Relaxed structures: Ibam Ba2ZnAs2(110) on I41/a CaMoO4(112)

2 cells of Ba2ZnAs2(110) on 2 of CaMoO4(112), with [001] along [11-1]; the film is strained by +3.1% and −2.4% in the plane and +0.2% along its normal. The learned potential PET-MAD placed the film on the substrate, for up to three pairs of terminations. DFT then relaxed up to 6 Å on each side of the interface, with the rest of the substrate held and the rest of the film rigid, and the same atoms of each slab alone.

The interface (32 As, 32 Ba, 24 Ca, 24 Mo, 96 O and 16 Zn atoms), relaxed in r2SCAN+rVV10:
224
Lattice="6.7466 0 0 0 14.7338 0 0 0 57.6" pbc="T T F"
O 0.285 5.673 7.196
O 0.285 13.039 7.196
O 3.98 5.946 8.074
O 3.98 13.313 8.074
O 1.812 0.418 8.286
O 1.812 7.785 8.286
O 4.414 1.514 8.481
O 4.414 8.88 8.481
Mo 3.428 0.049 8.86
Mo 0.093 5.457 8.861
Mo 3.428 7.415 8.86
Mo 0.093 12.824 8.861
Ca 3.581 3.761 9.013
O 5.882 3.93 9.04
Ca 3.581 11.128 9.013
O 5.882 11.297 9.04
Ca 6.725 1.691 9.053
Ca 6.725 9.057 9.053
O 1.693 5.052 9.565
O 1.693 12.418 9.565
O 6.147 6.93 9.662
O 6.147 14.297 9.662
O 2.087 2.25 10.241
O 2.087 9.617 10.241
O 3.428 7.096 10.633
O 3.428 14.463 10.633
O 6.048 2.196 11.212
O 6.048 9.562 11.212
O 3.881 4.05 11.306
O 3.881 11.417 11.306
O 6.459 5.115 11.739
O 6.459 12.482 11.739
Mo 2.087 1.847 11.976
Mo 5.467 3.674 12.012
Ca 2.083 5.545 11.957
Ca 5.431 7.329 11.974
Mo 2.087 9.214 11.976
Mo 5.467 11.04 12.012
Ca 2.083 12.912 11.957
Ca 5.431 14.696 11.974
O 1.089 0.394 12.204
O 1.089 7.76 12.204
O 3.683 1.529 12.687
O 3.683 8.896 12.687
O 1.447 3.289 12.794
O 1.447 10.656 12.794
O 4.102 5.852 13.338
O 4.102 13.219 13.338
O 5.434 3.356 13.751
O 5.434 10.723 13.751
O 1.346 5.909 14.284
O 1.346 13.276 14.284
O 5.854 0.327 14.395
O 5.854 7.694 14.395
O 1.703 1.457 14.833
O 1.703 8.824 14.833
Mo 0.714 0 15.087
Ca 4.087 1.842 15.087
Ca 0.714 3.683 15.087
Mo 4.087 5.525 15.087
Mo 0.714 7.367 15.087
Ca 4.087 9.209 15.087
Ca 0.714 11.05 15.087
Mo 4.087 12.892 15.087
O 3.097 4.068 15.341
O 3.097 11.435 15.341
O 5.693 5.198 15.78
O 5.693 12.565 15.78
O 3.455 6.982 15.89
O 3.455 14.349 15.89
O 6.113 2.169 16.424
O 6.113 9.536 16.424
O 0.698 7.04 16.837
O 0.698 14.407 16.837
O 3.357 2.226 17.37
O 3.357 9.593 17.37
O 1.118 4.011 17.481
O 1.118 11.377 17.481
O 3.714 5.141 17.919
O 3.714 12.508 17.919
Ca 2.724 0 18.173
Mo 6.098 1.842 18.173
Mo 2.724 3.683 18.173
Ca 6.098 5.525 18.173
Ca 2.724 7.367 18.173
Mo 6.098 9.209 18.173
Mo 2.724 11.05 18.173
Ca 6.098 12.892 18.173
O 5.108 0.384 18.427
O 5.108 7.751 18.427
O 0.958 1.514 18.866
O 0.958 8.881 18.866
O 5.465 3.299 18.976
O 5.465 10.666 18.976
O 1.377 5.852 19.51
O 1.377 13.219 19.51
O 2.709 3.356 19.923
O 2.709 10.723 19.923
O 5.45 5.937 20.515
O 5.371 13.266 20.469
O 3.119 0.314 20.568
O 3.189 7.705 20.589
O 5.695 1.45 21.09
O 5.769 8.841 21.09
Ca 1.349 1.877 21.244
Ca 4.709 3.671 21.222
Mo 1.285 5.537 21.245
Mo 4.774 7.382 21.322
Ca 1.411 9.231 21.29
Ca 4.764 11.047 21.282
Mo 1.397 12.908 21.261
Mo 4.713 14.707 21.275
O 0.348 4.047 21.537
O 0.404 11.47 21.61
O 2.915 5.17 21.869
O 2.981 12.55 22.004
O 0.804 7.021 22.119
O 0.785 14.382 22.067
O 3.262 2.188 22.636
O 3.472 9.523 22.639
O 4.713 14.349 23.031
O 4.734 6.991 23.065
O 5.05 4.162 23.53
O 0.754 9.629 23.649
O 0.643 2.305 23.735
O 5.221 11.476 23.787
Ca 6.718 0.179 24.149
Ca 3.162 5.391 24.056
O 0.882 5.224 24.184
O 1.001 12.656 24.344
Mo 3.263 1.84 24.389
Mo 6.575 3.788 24.372
Ca 0.24 7.489 24.431
Mo 3.51 9.187 24.397
Mo 0.087 11.096 24.439
Ca 3.411 12.877 24.39
O 2.309 0.367 24.812
O 2.581 7.681 24.791
O 4.903 1.504 24.953
O 5.106 8.815 25.069
O 2.866 10.607 25.211
O 2.868 3.298 25.317
O 6.148 3.768 26.045
O 0.002 10.907 26.167
Ba 4.18 6.618 27.009
Ba 1.046 13.4 27.143
As 4.348 13.718 27.548
As 0.786 6.526 27.582
Ba 4.613 2.328 27.775
Ba 0.701 9.623 28.426
As 0.904 1.417 28.814
As 4.181 8.857 29.066
Zn 2.818 14.716 29.439
Zn 5.936 6.965 29.54
Zn 2.434 7.073 29.549
Zn 5.922 14.422 29.477
As 4.189 5.069 29.938
As 0.87 12.456 30.151
Ba 0.921 4.332 30.261
Ba 4.189 11.819 30.397
As 4.317 0.28 31.375
As 0.812 7.565 31.406
Ba 0.88 0.312 32.151
Ba 4.253 7.679 32.151
Ba 4.255 3.209 32.865
Ba 0.882 10.575 32.865
As 0.881 3.28 33.698
As 4.255 10.647 33.698
Ba 0.88 6.501 34.552
Ba 4.254 13.868 34.552
As 4.252 5.757 34.986
As 0.879 13.123 34.986
Zn 2.56 3.909 35.579
Zn 5.946 3.911 35.577
Zn 2.573 11.278 35.577
Zn 5.934 11.276 35.579
As 4.257 2.066 36.169
As 0.884 9.432 36.169
Ba 0.881 1.318 36.607
Ba 4.255 8.685 36.607
As 0.879 4.542 37.459
As 4.253 11.909 37.459
Ba 4.253 4.618 38.291
Ba 0.88 11.985 38.291
Ba 4.255 0.148 39.005
Ba 0.882 7.514 39.005
As 0.881 0.219 39.837
As 4.255 7.586 39.837
Ba 0.88 3.44 40.692
Ba 4.254 10.807 40.692
As 4.252 2.696 41.126
As 0.879 10.062 41.126
Zn 2.56 0.848 41.718
Zn 5.946 0.85 41.717
Zn 2.573 8.217 41.717
Zn 5.934 8.215 41.718
As 0.884 6.371 42.309
As 4.257 13.738 42.309
Ba 4.255 5.624 42.746
Ba 0.881 12.991 42.746
As 0.879 1.481 43.598
As 4.253 8.848 43.598
Ba 4.253 1.557 44.43
Ba 0.88 8.924 44.43
Ba 0.882 4.454 45.144
Ba 4.255 11.82 45.144
As 4.252 4.515 45.952
As 0.879 11.882 45.952
Ba 0.879 0.464 46.912
Ba 4.253 7.83 46.912
As 0.879 7.084 47.292
As 4.252 14.45 47.292
Zn 2.613 5.216 47.782
Zn 5.889 5.216 47.779
Zn 2.516 12.583 47.779
Zn 5.987 12.583 47.782
As 0.879 3.392 48.413
As 4.252 10.758 48.413
Ba 4.254 2.684 48.83
Ba 0.881 10.051 48.83
As 4.253 5.827 49.673
As 0.879 13.194 49.673
Ba 0.874 5.814 50.345
Ba 4.247 13.18 50.345

The strained slab of Ibam Ba2ZnAs2(110) alone (32 As, 32 Ba and 16 Zn atoms), relaxed in r2SCAN+rVV10:
80
Lattice="6.7466 0 0 0 14.7338 0 0 0 38.4" pbc="T T F"
Ba 4.214 6.231 7.508
Ba 0.84 13.598 7.508
As 0.846 6.231 8.172
As 4.219 13.598 8.172
Ba 4.213 2.006 9.024
Ba 0.846 9.373 9.024
As 0.845 1.311 9.434
As 4.218 8.678 9.434
Zn 2.495 6.855 10.06
Zn 5.942 6.855 10.057
Zn 2.568 14.22 10.057
Zn 5.867 14.224 10.059
As 4.219 4.961 10.555
As 0.844 12.328 10.555
Ba 0.844 4.249 10.908
Ba 4.221 11.616 10.907
As 4.218 0.17 11.905
As 0.845 7.537 11.905
Ba 0.848 0.242 12.704
Ba 4.221 7.609 12.704
Ba 4.223 3.138 13.418
Ba 0.85 10.505 13.418
As 0.85 3.21 14.251
As 4.223 10.576 14.251
Ba 0.849 6.431 15.105
Ba 4.222 13.798 15.105
As 4.221 5.686 15.539
As 0.847 13.053 15.539
Zn 2.529 3.839 16.132
Zn 5.915 3.841 16.13
Zn 2.541 11.208 16.13
Zn 5.902 11.206 16.132
As 4.225 1.995 16.722
As 0.852 9.362 16.722
Ba 0.85 1.248 17.16
Ba 4.223 8.615 17.16
As 0.848 4.472 18.012
As 4.221 11.839 18.012
Ba 4.221 4.548 18.843
Ba 0.848 11.915 18.843
Ba 4.223 0.077 19.558
Ba 0.85 7.444 19.558
As 0.85 0.149 20.39
As 4.223 7.515 20.39
Ba 0.849 3.37 21.244
Ba 4.222 10.737 21.244
As 4.221 2.625 21.679
As 0.847 9.992 21.679
Zn 2.529 0.778 22.271
Zn 5.915 0.78 22.27
Zn 2.541 8.147 22.27
Zn 5.902 8.145 22.271
As 0.852 6.301 22.861
As 4.225 13.668 22.861
Ba 4.223 5.554 23.299
Ba 0.85 12.921 23.299
As 0.848 1.411 24.151
As 4.221 8.778 24.151
Ba 4.221 1.487 24.983
Ba 0.848 8.854 24.983
Ba 0.85 4.383 25.697
Ba 4.223 11.75 25.697
As 4.221 4.445 26.505
As 0.847 11.812 26.505
Ba 0.848 0.393 27.465
Ba 4.221 7.76 27.465
As 0.847 7.013 27.845
As 4.22 14.38 27.845
Zn 2.582 5.146 28.335
Zn 5.857 5.146 28.331
Zn 2.484 12.512 28.331
Zn 5.955 12.512 28.335
As 0.847 3.321 28.966
As 4.221 10.688 28.966
Ba 4.222 2.614 29.383
Ba 0.849 9.981 29.383
As 4.221 5.757 30.226
As 0.848 13.124 30.226
Ba 0.842 5.743 30.898
Ba 4.216 13.11 30.898
